Relaxed point defects in NdIr3B2 (P6/mmm)

Each is one defect in a periodic cell, named by the atoms that it adds and removes. Nearby atoms may have rearranged, and its site needn't be the most stable one. Unless it was free, the lattice is the bulk crystal's, which may come from another functional.

One interstitial H atom (B4HIr6Nd2), relaxed in PBEsol with the lattice free:
13
Lattice="2.7768 4.7653 0 -2.7384 4.7431 0.0001 0 -0.0001 6.296" pbc="T T T"
B 0.029 3.169 0.071
Nd 2.709 4.716 0.118
B 0.085 6.364 0.067
Ir -0.001 4.744 1.626
Ir -1.361 7.099 1.626
Ir 1.403 7.125 1.626
Nd 2.709 4.716 3.134
B 0.029 3.169 3.182
B 0.086 6.364 3.186
Ir -1.357 2.369 4.774
Ir 1.39 2.404 4.774
Ir 0.047 4.73 4.774
H -1.532 5.43 4.774
